Relaxed structures from a DFT study of a vacancy of Ge in free-standing monolayer GeS (puckered)

They can include metastable forms and reference structures, such as a clean host or a free molecule. Learned potentials proposed many of the starting structures, and made any amorphous part.

A slab (Ge49S50, charge -1, net moment 1 μB), relaxed in HSE06:
99
Lattice="17.7165 0 0 0 23.2662 0 0 0 19" pbc="T T F"
S 1.872 3.325 7.874
Ge 17.663 4.649 8.163
Ge 10.631 18.522 8.246
Ge 10.619 23.144 8.228
Ge 14.152 23.171 8.213
Ge 3.597 0.018 8.315
Ge 14.212 4.514 8.303
Ge 0.023 9.231 8.344
Ge 0.012 13.932 8.313
Ge 3.549 13.925 8.326
Ge 7.087 13.912 8.326
Ge 10.638 13.918 8.316
Ge 14.191 13.931 8.305
Ge 7.082 18.549 8.291
Ge 3.558 18.601 8.31
Ge 14.179 18.601 8.271
Ge 0.026 18.656 8.308
Ge 7.118 23.161 8.319
Ge 17.709 0.064 8.389
Ge 10.601 4.599 8.383
Ge 3.546 9.236 8.368
Ge 7.08 9.232 8.378
Ge 10.641 9.238 8.368
Ge 14.196 9.242 8.366
Ge 6.974 4.669 8.511
S 12.419 16.933 8.544
S 8.866 21.517 8.536
S 12.369 21.538 8.505
S 15.928 21.58 8.47
S 15.964 2.927 8.598
S 12.37 2.976 8.605
S 1.778 12.322 8.63
S 5.313 12.311 8.64
S 8.865 12.308 8.629
S 12.42 12.322 8.624
S 15.959 12.324 8.618
S 8.843 16.923 8.569
S 1.777 17.007 8.606
S 5.31 16.951 8.595
S 15.981 17.022 8.585
S 5.322 21.603 8.61
S 1.825 21.688 8.579
S 8.785 3.041 8.712
S 1.789 7.637 8.67
S 5.313 7.634 8.71
S 8.862 7.641 8.704
S 12.418 7.644 8.673
S 15.962 7.647 8.672
S 5.33 2.937 8.903
Ge 3.121 3.297 9.708
S 10.645 0.591 10.526
S 14.134 0.565 10.506
S 0.068 5.218 10.519
S 10.64 19.212 10.53
S 14.181 19.305 10.54
S 7.224 0.459 10.641
S 17.696 0.537 10.638
S 3.52 0.865 10.574
S 14.195 5.255 10.603
S 0.007 10.01 10.627
S 10.648 10.006 10.643
S 14.19 10.006 10.645
S 7.088 14.643 10.608
S 0.007 14.68 10.591
S 3.539 14.665 10.608
S 10.644 14.656 10.595
S 14.197 14.681 10.582
S 3.55 19.306 10.589
S 7.09 19.26 10.583
S 0.02 19.409 10.578
S 10.649 5.315 10.68
S 3.541 10.001 10.651
S 7.092 10.005 10.655
S 7.079 5.382 10.793
Ge 12.415 16.289 10.845
Ge 8.893 20.836 10.84
Ge 12.392 20.866 10.809
Ge 15.94 21.037 10.783
Ge 16.022 2.101 10.893
Ge 8.906 2.163 10.945
Ge 12.43 2.173 10.865
S 3.527 5.413 10.927
Ge 16.011 6.793 10.929
Ge 1.769 11.612 10.926
Ge 5.311 11.608 10.936
Ge 8.871 11.613 10.924
Ge 12.422 11.615 10.921
Ge 15.961 11.618 10.914
Ge 1.776 16.291 10.888
Ge 5.319 16.266 10.888
Ge 8.863 16.259 10.87
Ge 15.96 16.304 10.869
Ge 5.324 20.884 10.888
Ge 1.807 21.014 10.857
Ge 1.694 6.919 10.979
Ge 8.903 6.949 11.006
Ge 12.463 6.881 10.954
Ge 5.312 7.007 11.025
Ge 5.513 2.025 11.126

A slab (Ge49S50, charge -2), relaxed in HSE06:
99
Lattice="17.7165 0 0 0 23.2662 0 0 0 19" pbc="T T F"
Ge 10.63 18.462 8.137
Ge 7.117 23.125 8.111
Ge 10.63 23.118 8.1
Ge 14.143 23.126 8.111
Ge 0.059 4.486 8.176
Ge 3.484 4.487 8.175
Ge 6.988 4.509 8.244
Ge 14.272 4.508 8.244
Ge 10.63 4.583 8.214
Ge 7.097 18.55 8.19
Ge 14.164 18.551 8.191
Ge 0.01 9.258 8.309
Ge 3.533 9.258 8.309
Ge 7.066 9.264 8.309
Ge 10.63 9.252 8.299
Ge 14.194 9.264 8.309
Ge 7.07 13.936 8.284
Ge 10.63 13.934 8.28
Ge 14.19 13.936 8.284
Ge 0.01 13.95 8.301
Ge 3.533 13.95 8.301
Ge -0.001 18.667 8.27
Ge 3.545 18.666 8.27
Ge 3.566 0.01 8.351
Ge 17.694 0.01 8.354
S 5.366 21.524 8.379
S 8.889 21.5 8.39
S 12.37 21.5 8.39
S 15.893 21.524 8.379
S 1.772 2.989 8.508
S 8.853 2.982 8.476
S 12.407 2.982 8.476
S 8.85 16.869 8.463
S 12.411 16.87 8.463
S 5.29 16.985 8.52
S 15.97 16.986 8.521
S 1.772 21.62 8.482
S 5.274 2.89 8.557
S 15.987 2.889 8.559
S 1.772 7.667 8.6
S 5.308 7.675 8.612
S 8.847 7.663 8.59
S 12.413 7.663 8.59
S 15.952 7.675 8.612
S 1.772 12.341 8.614
S 5.297 12.336 8.603
S 8.847 12.33 8.583
S 12.413 12.33 8.583
S 15.963 12.336 8.603
S 1.772 17.044 8.571
S 7.162 0.544 10.4
S 14.096 0.543 10.4
S 10.629 0.581 10.383
S 7.113 19.25 10.445
S 10.63 19.186 10.407
S 14.147 19.25 10.446
S 0.003 5.275 10.529
S 3.54 5.276 10.529
S 7.069 5.268 10.535
S 10.63 5.28 10.515
S 14.191 5.267 10.535
S 3.566 19.394 10.529
S 17.694 19.395 10.529
S 3.646 0.382 10.621
S 17.612 0.379 10.623
S 0.005 10.008 10.604
S 3.539 10.008 10.604
S 7.084 10.012 10.595
S 10.63 10.007 10.579
S 14.176 10.011 10.595
S 0.007 14.709 10.57
S 3.536 14.709 10.57
S 7.071 14.68 10.555
S 10.63 14.654 10.554
S 14.189 14.681 10.555
Ge 8.86 2.16 10.732
Ge 12.399 2.16 10.732
Ge 8.883 20.823 10.692
Ge 12.377 20.823 10.692
Ge 5.355 21.023 10.7
Ge 15.905 21.024 10.7
Ge 5.253 2.021 10.842
Ge 16.005 2.019 10.843
Ge 1.772 16.336 10.844
Ge 5.315 16.326 10.811
Ge 8.859 16.291 10.775
Ge 12.401 16.291 10.776
Ge 15.945 16.326 10.812
Ge 1.773 21.05 10.773
Ge 1.772 6.833 10.887
Ge 5.277 6.845 10.888
Ge 15.983 6.845 10.888
Ge 8.835 6.853 10.855
Ge 12.425 6.852 10.855
Ge 1.772 11.609 10.9
Ge 5.305 11.61 10.889
Ge 8.856 11.614 10.869
Ge 12.404 11.614 10.869
Ge 15.955 11.61 10.889

A slab (Ge49S50, charge +2), relaxed in rev-vdW-DF2:
99
Lattice="18.3517 0 0 0 21.881 0 0 0 19" pbc="T T F"
S 5.573 20.341 7.825
S 16.449 20.343 7.825
Ge 7.463 0.156 8.015
Ge 14.56 0.157 8.015
Ge 0.008 17.362 7.997
Ge 3.663 17.362 7.997
Ge 11.011 0.107 8.075
Ge 7.34 17.552 8.237
Ge 14.682 17.552 8.237
Ge 11.011 4.557 8.325
S 9.204 20.326 8.348
S 12.818 20.327 8.347
S 1.835 20.457 8.329
Ge 0.079 0.293 8.39
Ge 3.596 0.288 8.389
Ge 7.245 4.442 8.418
Ge 14.776 4.442 8.416
Ge 3.681 13.046 8.386
Ge 18.341 13.046 8.387
Ge 7.368 13.068 8.427
Ge 14.654 13.068 8.428
Ge 11.012 17.626 8.36
S 9.168 2.875 8.464
S 12.853 2.875 8.464
Ge 0.036 8.694 8.508
Ge 3.634 8.693 8.508
Ge 7.277 8.689 8.486
Ge 11.011 8.659 8.49
Ge 14.744 8.689 8.486
Ge 11.011 13.092 8.475
S 1.836 15.798 8.469
S 5.537 15.872 8.492
S 16.485 15.872 8.492
S 5.44 2.646 8.627
S 16.582 2.647 8.623
Ge 0.243 4.059 8.598
Ge 3.427 4.057 8.598
S 9.126 7.031 8.723
S 12.896 7.031 8.723
S 1.835 11.451 8.716
S 5.526 11.459 8.735
S 16.496 11.459 8.735
S 9.147 16.012 8.72
S 12.875 16.012 8.72
S 5.461 7.047 8.753
S 16.561 7.048 8.752
S 1.835 7.068 8.815
S 9.208 11.452 8.767
S 12.814 11.452 8.767
S 1.833 2.258 9.296
Ge 5.325 19.766 9.963
Ge 16.698 19.768 9.962
S 3.68 18.221 10.326
S 18.342 18.221 10.325
S 7.46 0.543 10.428
S 14.563 0.544 10.428
S 11.011 0.587 10.459
S 7.118 18.519 10.615
S 14.904 18.522 10.615
S 11.011 4.858 10.737
S 0 13.744 10.732
S 3.67 13.744 10.732
S 11.013 18.31 10.664
Ge 1.835 19.931 10.67
Ge 9.209 2.251 10.788
Ge 12.814 2.251 10.788
S 7.289 4.789 10.809
S 14.733 4.788 10.808
S 7.335 13.746 10.769
S 14.687 13.746 10.77
S 11.011 13.79 10.83
Ge 9.209 20.041 10.76
Ge 12.814 20.044 10.758
S 4.262 21.629 10.792
S 17.761 21.631 10.792
Ge 5.597 1.989 10.93
Ge 16.426 1.991 10.928
S 0.016 4.795 10.889
S 3.653 4.794 10.888
S 7.333 9.247 10.851
S 11.011 9.188 10.853
S 14.689 9.247 10.852
S 3.672 9.291 10.87
S 18.349 9.291 10.87
Ge 1.835 15.352 10.883
Ge 5.503 15.383 10.909
Ge 16.519 15.383 10.909
Ge 5.445 6.448 11.11
Ge 16.576 6.449 11.109
Ge 9.138 6.459 11.078
Ge 12.884 6.458 11.077
Ge 9.182 10.846 11.126
Ge 12.84 10.846 11.126
Ge 1.835 10.921 11.103
Ge 5.51 10.906 11.115
Ge 16.512 10.906 11.115
Ge 9.155 15.385 11.075
Ge 12.868 15.385 11.075
Ge 1.835 6.43 11.175

A slab (Ge49S50, charge +1, net moment 1 μB), relaxed in rev-vdW-DF2:
99
Lattice="18.3517 0 0 0 21.881 0 0 0 19" pbc="T T F"
S 1.897 3.034 7.894
Ge 3.71 0.039 8.235
Ge 14.646 21.873 8.204
Ge 0.022 0.101 8.345
Ge 14.709 4.346 8.339
Ge 18.291 4.498 8.263
Ge 10.97 21.856 8.257
Ge 11.031 4.441 8.389
Ge 7.361 4.602 8.436
Ge 3.64 8.748 8.42
Ge 0.016 8.756 8.396
Ge 7.296 8.754 8.445
Ge 11.027 8.796 8.412
Ge 14.695 8.793 8.405
Ge 0.024 17.536 8.391
Ge 3.678 17.476 8.418
Ge 7.32 17.458 8.428
Ge 11.003 17.457 8.376
Ge 14.689 17.534 8.379
S 16.509 20.26 8.392
Ge 7.352 21.859 8.35
Ge -0.001 13.17 8.485
Ge 3.662 13.167 8.512
Ge 7.331 13.157 8.52
Ge 11.004 13.163 8.51
Ge 14.691 13.17 8.478
S 12.796 20.228 8.479
S 16.536 2.729 8.593
S 12.837 2.76 8.586
S 9.143 2.863 8.618
S 1.834 7.089 8.636
S 16.517 7.139 8.634
S 12.856 7.151 8.636
S 9.154 20.2 8.573
S 1.913 20.328 8.554
S 5.59 2.814 8.702
S 5.458 7.076 8.658
S 9.175 7.143 8.659
S 1.826 11.53 8.716
S 5.492 11.521 8.733
S 9.165 11.505 8.736
S 12.851 11.535 8.721
S 16.521 11.525 8.71
S 5.497 15.821 8.73
S 9.15 15.838 8.722
S 1.825 15.876 8.733
S 12.857 15.852 8.687
S 16.544 15.929 8.719
S 5.478 20.293 8.664
Ge 3.418 3.148 9.445
S 14.649 0.47 10.576
S 11.012 0.552 10.623
S 3.568 1.097 10.552
S 0.015 4.856 10.65
S 18.308 0.415 10.67
S 7.449 0.492 10.72
S 14.692 4.912 10.696
S 11.02 18.075 10.716
S 14.71 18.201 10.699
S 0.029 18.268 10.724
S 7.353 5.009 10.81
S 11.04 4.964 10.757
S 0.001 9.287 10.771
S 3.647 9.293 10.786
S 7.307 9.256 10.817
S 11.02 9.299 10.786
S 14.691 9.302 10.778
S 14.7 13.723 10.836
S 18.339 13.708 10.847
S 3.669 18.085 10.757
S 7.321 18.092 10.781
Ge 16.581 19.968 10.768
Ge 12.877 2.139 10.929
S 3.648 13.693 10.879
S 7.336 13.679 10.883
S 11.019 13.701 10.868
Ge 1.883 19.833 10.918
Ge 12.855 19.756 10.86
Ge 16.587 2.039 10.952
Ge 9.25 2.208 10.954
S 3.571 4.811 10.982
Ge 1.744 6.522 10.976
Ge 16.536 6.505 10.976
Ge 5.469 6.56 10.993
Ge 9.236 6.639 11.026
Ge 12.899 6.574 10.989
Ge 5.489 19.703 11.021
Ge 9.195 19.707 10.954
Ge 5.775 2.17 11.09
Ge 1.818 10.927 11.068
Ge 5.476 10.918 11.081
Ge 9.163 10.911 11.079
Ge 12.862 10.935 11.071
Ge 16.528 10.93 11.06
Ge 1.824 15.342 11.104
Ge 5.496 15.326 11.106
Ge 9.171 15.329 11.1
Ge 12.855 15.367 11.062
Ge 16.523 15.365 11.087

A slab (Ge49S50), relaxed in rev-vdW-DF2:
99
Lattice="18.3517 0 0 0 21.881 0 0 0 19" pbc="T T F"
S 1.911 3.04 7.898
Ge 3.702 0.023 8.287
Ge 18.281 4.477 8.275
Ge 10.991 21.841 8.329
Ge 14.658 21.847 8.303
Ge 0.012 0.102 8.438
Ge 14.712 4.335 8.353
Ge 11.038 4.428 8.393
Ge 7.375 4.595 8.446
Ge 0.013 8.749 8.405
Ge 3.637 8.735 8.414
Ge 7.3 8.749 8.441
Ge 11.039 8.802 8.421
Ge 14.7 8.793 8.419
Ge 3.661 13.135 8.447
Ge 7.328 13.114 8.447
Ge 0.003 13.155 8.43
Ge 14.702 13.166 8.431
Ge 3.686 17.491 8.419
Ge 7.318 17.465 8.424
Ge 10.999 17.46 8.383
Ge 0.031 17.583 8.432
Ge 14.688 17.56 8.419
Ge 7.36 21.854 8.402
Ge 11.001 13.14 8.454
S 16.507 20.229 8.501
S 12.836 2.747 8.588
S 16.537 2.71 8.587
S 9.144 2.849 8.633
S 1.832 7.079 8.628
S 5.456 7.065 8.646
S 9.184 7.15 8.647
S 16.517 7.134 8.636
S 12.864 7.154 8.636
S 12.842 15.839 8.624
S 9.156 20.196 8.615
S 12.793 20.206 8.569
S 1.922 20.316 8.614
S 5.6 2.807 8.713
S 1.825 11.503 8.673
S 5.487 11.481 8.683
S 9.162 11.461 8.681
S 12.86 11.523 8.669
S 16.527 11.508 8.67
S 5.503 15.821 8.672
S 9.136 15.835 8.667
S 1.838 15.889 8.676
S 16.558 15.948 8.677
S 5.483 20.291 8.7
Ge 3.427 3.142 9.455
S 3.577 1.11 10.593
S 18.328 0.435 10.75
S 14.649 0.493 10.662
S 11.013 0.56 10.683
S 0.021 4.844 10.659
S 14.694 4.902 10.713
S 10.999 18.014 10.732
S 14.687 18.115 10.743
S 7.449 0.489 10.767
S 7.359 5.02 10.814
S 11.039 4.964 10.758
S 0.003 9.29 10.77
S 3.644 9.288 10.77
S 7.303 9.251 10.805
S 11.03 9.313 10.786
S 14.696 9.317 10.783
S 7.332 13.65 10.806
S 3.653 13.678 10.808
S 11.01 13.682 10.807
S 14.705 13.727 10.784
S 18.349 13.71 10.786
S 3.69 18.046 10.768
S 7.318 18.059 10.789
S 0.056 18.217 10.775
Ge 12.886 2.16 10.936
Ge 12.847 19.69 10.948
Ge 16.573 19.922 10.896
Ge 16.603 2.053 10.96
Ge 9.255 2.211 10.97
S 3.577 4.816 10.981
Ge 1.745 6.517 10.966
Ge 16.537 6.496 10.976
Ge 5.473 6.566 10.977
Ge 9.247 6.648 11.013
Ge 12.904 6.572 10.989
Ge 1.819 10.935 11.025
Ge 5.473 10.918 11.033
Ge 9.162 10.922 11.028
Ge 16.535 10.95 11.021
Ge 12.869 10.963 11.025
Ge 1.834 15.341 11.032
Ge 5.499 15.301 11.035
Ge 9.162 15.304 11.032
Ge 12.852 15.367 10.987
Ge 16.531 15.374 11.027
Ge 5.491 19.666 11.045
Ge 9.197 19.661 10.985
Ge 1.897 19.797 10.973
Ge 5.786 2.179 11.102

A slab (Ge49S50, charge -1, net moment 1 μB), relaxed in r2SCAN+rVV10:
99
Lattice="17.6653 0 0 0 23.0312 0 0 0 19" pbc="T T F"
Ge 7.07 18.346 8.142
Ge 10.6 18.287 8.111
Ge 14.129 18.346 8.144
Ge 7.095 22.92 8.051
Ge 10.6 22.918 8.059
Ge 14.104 22.919 8.055
Ge 3.567 0.006 8.191
Ge 17.631 0.006 8.199
Ge 10.602 4.574 8.233
Ge 0.002 18.412 8.169
Ge 3.532 18.41 8.166
Ge 0.053 4.46 8.341
Ge 3.483 4.468 8.333
Ge 7.019 4.546 8.27
Ge 14.185 4.543 8.277
Ge 0.012 9.111 8.309
Ge 3.523 9.112 8.307
Ge 7.055 9.148 8.304
Ge 14.147 9.146 8.306
Ge 10.601 9.156 8.301
Ge 0.01 13.768 8.264
Ge 3.525 13.768 8.263
Ge 7.052 13.766 8.254
Ge 10.6 13.77 8.255
Ge 14.149 13.766 8.255
S 5.337 21.314 8.302
S 8.858 21.297 8.339
S 12.341 21.296 8.34
S 15.862 21.313 8.304
S 1.767 21.409 8.353
S 8.828 2.969 8.477
S 12.375 2.968 8.481
S 8.822 16.695 8.456
S 12.377 16.695 8.457
S 1.767 16.801 8.506
S 5.282 16.766 8.481
S 15.918 16.768 8.484
S 5.28 2.929 8.564
S 15.922 2.925 8.575
S 5.299 7.536 8.629
S 15.902 7.534 8.632
S 8.83 7.557 8.606
S 12.372 7.556 8.608
S 1.767 12.158 8.59
S 5.286 12.158 8.579
S 8.826 12.164 8.565
S 12.375 12.165 8.566
S 15.915 12.158 8.58
S 1.771 2.957 8.658
S 1.768 7.503 8.651
S 7.119 0.533 10.356
S 14.078 0.53 10.361
S 10.599 0.57 10.364
S 10.599 19.017 10.384
S 7.069 19.077 10.407
S 14.13 19.076 10.409
S 3.538 19.174 10.427
S 17.663 19.177 10.43
S 3.553 0.492 10.452
S 17.643 0.482 10.463
S 0.009 14.513 10.541
S 3.526 14.513 10.541
S 7.051 14.495 10.535
S 10.6 14.482 10.54
S 14.149 14.496 10.536
S 3.543 5.223 10.635
S 7.069 5.211 10.587
S 10.6 5.213 10.555
S 14.133 5.211 10.593
S 17.661 5.223 10.639
S 0.005 9.856 10.595
S 3.531 9.856 10.594
S 7.065 9.876 10.595
S 10.601 9.882 10.591
S 14.136 9.875 10.596
Ge 5.313 20.793 10.621
Ge 15.886 20.795 10.624
Ge 8.827 2.141 10.733
Ge 12.372 2.139 10.737
Ge 8.849 20.652 10.656
Ge 12.35 20.65 10.658
Ge 1.769 20.829 10.652
Ge 5.238 2.009 10.834
Ge 15.961 2.001 10.845
Ge 1.767 16.14 10.805
Ge 5.295 16.133 10.789
Ge 8.829 16.109 10.775
Ge 12.37 16.109 10.775
Ge 15.905 16.133 10.791
Ge 1.77 6.793 10.949
Ge 5.307 6.81 10.926
Ge 8.833 6.807 10.895
Ge 12.367 6.807 10.897
Ge 15.895 6.81 10.929
Ge 1.768 11.464 10.887
Ge 5.292 11.474 10.878
Ge 8.83 11.491 10.868
Ge 12.371 11.491 10.869
Ge 15.91 11.474 10.879

A slab (Ge49S50, charge -1, net moment 1 μB), relaxed in rev-vdW-DF2:
99
Lattice="18.3517 0 0 0 21.881 0 0 0 19" pbc="T T F"
Ge 11.011 17.426 8.107
Ge 7.372 21.846 8.123
Ge 14.651 21.845 8.123
Ge 11.011 21.852 8.134
Ge 3.677 0.057 8.243
Ge 18.345 0.057 8.245
Ge 0.013 8.704 8.249
Ge 3.657 8.705 8.249
Ge 7.325 13.145 8.215
Ge 14.698 13.145 8.215
Ge 0.011 13.152 8.223
Ge 3.659 13.152 8.223
Ge 11.011 13.159 8.229
Ge 7.339 17.511 8.158
Ge 14.683 17.512 8.158
Ge 3.672 17.566 8.173
Ge 18.35 17.566 8.173
Ge 0.091 4.245 8.33
Ge 3.58 4.245 8.33
Ge 7.276 4.352 8.289
Ge 11.011 4.396 8.253
Ge 14.746 4.351 8.289
Ge 7.319 8.742 8.261
Ge 11.011 8.748 8.26
Ge 14.703 8.741 8.261
S 5.551 20.206 8.266
S 9.207 20.197 8.329
S 12.815 20.197 8.33
S 16.471 20.206 8.267
S 1.835 20.265 8.335
S 9.165 11.505 8.443
S 12.857 11.505 8.443
S 9.166 15.797 8.351
S 12.855 15.797 8.351
S 1.835 15.919 8.422
S 5.489 15.883 8.393
S 16.533 15.883 8.393
S 5.477 2.691 8.535
S 16.545 2.691 8.535
S 9.167 2.761 8.451
S 12.856 2.761 8.451
S 1.835 7.06 8.525
S 5.496 7.094 8.518
S 9.166 7.114 8.501
S 12.856 7.114 8.501
S 16.527 7.093 8.518
S 1.835 11.507 8.47
S 5.483 11.503 8.458
S 16.539 11.503 8.459
S 1.836 2.693 8.685
S 7.398 0.446 10.498
S 14.624 0.446 10.498
S 11.011 0.507 10.5
S 7.354 18.044 10.49
S 11.011 17.976 10.455
S 14.668 18.044 10.49
S 3.684 18.146 10.511
S 18.339 18.146 10.511
S 3.744 0.317 10.581
S 18.278 0.315 10.583
S 7.328 4.91 10.641
S 11.011 4.916 10.616
S 14.695 4.91 10.642
S 0.007 9.314 10.594
S 3.663 9.314 10.594
S 7.333 9.335 10.605
S 11.011 9.339 10.601
S 14.689 9.335 10.605
S 0.011 13.733 10.566
S 3.66 13.733 10.566
S 7.319 13.712 10.559
S 11.011 13.701 10.572
S 14.703 13.713 10.559
Ge 5.471 19.851 10.644
Ge 16.551 19.851 10.645
S 0.002 4.917 10.675
S 3.668 4.917 10.674
Ge 9.166 15.364 10.725
Ge 12.856 15.365 10.725
Ge 9.183 19.633 10.691
Ge 12.839 19.633 10.692
Ge 1.835 19.805 10.691
Ge 9.172 2.117 10.78
Ge 12.85 2.117 10.781
Ge 1.835 10.953 10.824
Ge 5.49 10.964 10.814
Ge 9.17 10.982 10.802
Ge 12.852 10.982 10.802
Ge 16.532 10.964 10.815
Ge 1.835 15.387 10.774
Ge 5.5 15.383 10.755
Ge 16.522 15.384 10.755
Ge 5.444 1.956 10.873
Ge 16.578 1.956 10.873
Ge 1.835 6.522 10.893
Ge 5.482 6.541 10.88
Ge 9.161 6.544 10.855
Ge 12.862 6.544 10.856
Ge 16.541 6.54 10.88

A slab (Ge49S50, charge -2), relaxed in rev-vdW-DF2:
99
Lattice="18.3517 0 0 0 21.881 0 0 0 19" pbc="T T F"
Ge 0.077 4.206 8.153
Ge 3.593 4.205 8.154
Ge 7.265 4.303 8.236
Ge 14.756 4.303 8.236
Ge 11.011 4.385 8.222
Ge 11.011 17.409 8.17
Ge 7.337 17.522 8.236
Ge 14.686 17.522 8.237
Ge 7.376 21.814 8.178
Ge 11.011 21.803 8.172
Ge 14.647 21.815 8.178
S 1.835 2.626 8.291
Ge 0.022 8.723 8.254
Ge 3.649 8.723 8.254
Ge 7.299 8.758 8.269
Ge 11.011 8.762 8.257
Ge 14.722 8.758 8.269
Ge 0.015 13.168 8.27
Ge 3.655 13.168 8.269
Ge 7.315 13.154 8.257
Ge 11.011 13.166 8.267
Ge 14.707 13.153 8.257
Ge 0 17.611 8.282
Ge 3.67 17.612 8.283
Ge 0.014 0.096 8.382
Ge 3.657 0.093 8.378
S 9.178 2.746 8.43
S 12.844 2.746 8.43
S 9.165 15.785 8.399
S 12.858 15.785 8.399
S 5.56 20.201 8.367
S 9.215 20.158 8.404
S 12.807 20.158 8.404
S 16.462 20.203 8.368
S 1.835 20.277 8.449
S 5.495 2.622 8.468
S 16.527 2.622 8.467
S 1.835 7.084 8.469
S 5.487 7.115 8.491
S 9.159 7.133 8.472
S 12.863 7.133 8.471
S 16.535 7.115 8.49
S 1.835 11.522 8.498
S 5.473 11.514 8.49
S 9.155 11.513 8.473
S 12.867 11.513 8.473
S 16.549 11.514 8.49
S 5.477 15.906 8.46
S 16.545 15.906 8.461
S 1.835 15.956 8.496
S 7.422 0.47 10.534
S 11.011 0.518 10.517
S 14.6 0.47 10.534
S 11.011 17.939 10.519
S 0.02 4.816 10.554
S 3.65 4.815 10.554
S 7.321 4.889 10.582
S 11.011 4.932 10.576
S 14.701 4.89 10.582
S 0.015 9.306 10.612
S 3.656 9.306 10.612
S 7.324 9.323 10.619
S 11.011 9.328 10.603
S 14.698 9.322 10.619
S 0.015 13.74 10.614
S 3.656 13.74 10.614
S 7.311 13.71 10.601
S 11.011 13.689 10.61
S 14.711 13.71 10.601
S 7.37 18.017 10.563
S 14.652 18.017 10.563
S 3.687 18.161 10.619
S 18.335 18.161 10.618
S 3.779 0.323 10.711
S 18.243 0.325 10.715
Ge 5.457 2.002 10.84
Ge 16.564 2.003 10.84
Ge 9.182 2.135 10.772
Ge 12.839 2.135 10.772
Ge 1.835 6.42 10.823
Ge 5.427 6.462 10.833
Ge 9.14 6.537 10.812
Ge 12.882 6.537 10.812
Ge 16.595 6.462 10.833
Ge 1.835 10.941 10.847
Ge 5.477 10.949 10.838
Ge 16.545 10.949 10.838
Ge 9.162 10.967 10.819
Ge 12.859 10.967 10.819
Ge 1.835 15.396 10.833
Ge 5.499 15.386 10.81
Ge 9.164 15.358 10.768
Ge 12.858 15.358 10.767
Ge 16.523 15.385 10.81
Ge 9.191 19.601 10.764
Ge 12.831 19.601 10.763
Ge 1.835 19.827 10.804
Ge 5.481 19.872 10.75
Ge 16.541 19.872 10.75
